Relaxed surfaces of AlKHg2O4 (P2/c)

Miller indices refer to the conventional cell with roughly a = 5.5 Å, b = 5.5 Å, c = 10.0 Å, beta = 116.7°. A slab's termination, or an adsorbate's site, needn't be the most stable one. Unless it was free, the lattice is the bulk crystal's, which may come from another functional.

A (111) slab (12 Al, 24 Hg, 12 K and 48 O atoms), relaxed in r2SCAN:
96
Lattice="7.7483 0 0 -0.7899 11.6296 0 0 0 37.4331" pbc="T T F"
O 5.98 7.877 9.4
K 3.409 8.495 9.518
O 0.273 10 9.636
Hg 7.088 6.283 9.747
O 0.505 4.742 10.032
Hg 1.28 0.274 10.122
O 5.04 10.36 10.194
Al 6.473 9.342 10.26
Hg 5.967 0.685 10.472
O 6.184 2.657 10.5
O 1.42 2.183 10.562
Al 0.049 3.273 10.884
K 3.674 3.521 10.851
Hg 0.998 8.305 11.807
O 2.851 7.597 11.968
O 6.861 8.956 11.954
O 0.014 3.571 12.642
O 5.455 0.287 13.213
O 4.063 2.779 13.338
Hg 1.529 4.592 13.409
Al 3.039 7.325 13.73
Hg 4.687 9.982 13.688
O 2.529 0.344 13.756
K 0.111 1.214 13.902
Al 4.089 1.141 14.001
K 6.839 7.259 14.062
Hg 5.472 3.933 14.176
O 3.059 5.622 14.164
O 4.506 8.091 14.304
Hg 1.608 10.072 14.321
O 1.611 8.062 14.535
O 6.86 4.977 15.178
O 4.299 1.113 15.762
O 0.151 0.588 16.552
Hg 5.663 2.192 16.709
K 3.12 4.957 16.753
Al 6.952 5.023 16.947
O 0.811 9.799 16.863
O 5.617 9.78 16.867
Hg 0.821 7.822 17.179
Hg 5.481 7.836 17.268
K 3.235 10.691 17.312
Hg 1.54 1.771 17.381
O 0.701 5.839 17.437
Al -0.676 10.638 17.366
O 6.994 3.385 17.604
O 5.505 5.858 17.586
O 2.969 2.813 18.295
O -0.725 10.771 19.138
O 4.488 7.726 19.847
O 2.998 10.199 19.829
O 1.543 7.745 19.996
Hg 1.494 0.183 20.052
Al 2.92 2.946 20.067
K 6.757 2.893 20.122
Hg 4.511 5.748 20.165
Hg 1.423 5.762 20.254
Al 3.04 8.561 20.486
O 1.433 3.785 20.57
O 4.375 3.804 20.566
K 6.873 8.627 20.68
Hg 4.329 11.392 20.724
O 2.883 1.367 20.881
O 6.483 0.841 21.671
O 3.132 8.607 22.255
O 0.633 5.522 22.898
Hg 0.636 3.512 23.112
O 5.487 5.493 23.129
O 6.934 7.962 23.269
Hg 4.521 9.651 23.258
Al 6.693 0.814 23.433
K 3.153 6.325 23.371
K 2.923 0.741 23.531
O 0.505 1.611 23.677
Hg 5.306 3.602 23.745
Al 6.954 6.259 23.703
Hg 0.715 8.992 24.024
O 5.929 10.805 24.095
O 5.327 1.667 24.22
O 2.23 10.013 24.791
O 3.131 4.628 25.479
O 7.141 5.986 25.465
Hg 1.246 5.279 25.626
Al 2.195 10.311 26.549
K 6.318 10.063 26.582
O 3.808 10.927 26.934
O 0.824 11.401 26.871
Hg 4.816 1.269 26.961
O 4.952 3.224 27.239
Al 3.52 4.242 27.173
Hg 1.754 1.68 27.311
O 1.739 8.842 27.401
Hg 2.905 7.301 27.686
O 1.971 3.584 27.797
K 6.583 5.089 27.915
O 4.013 5.707 28.033
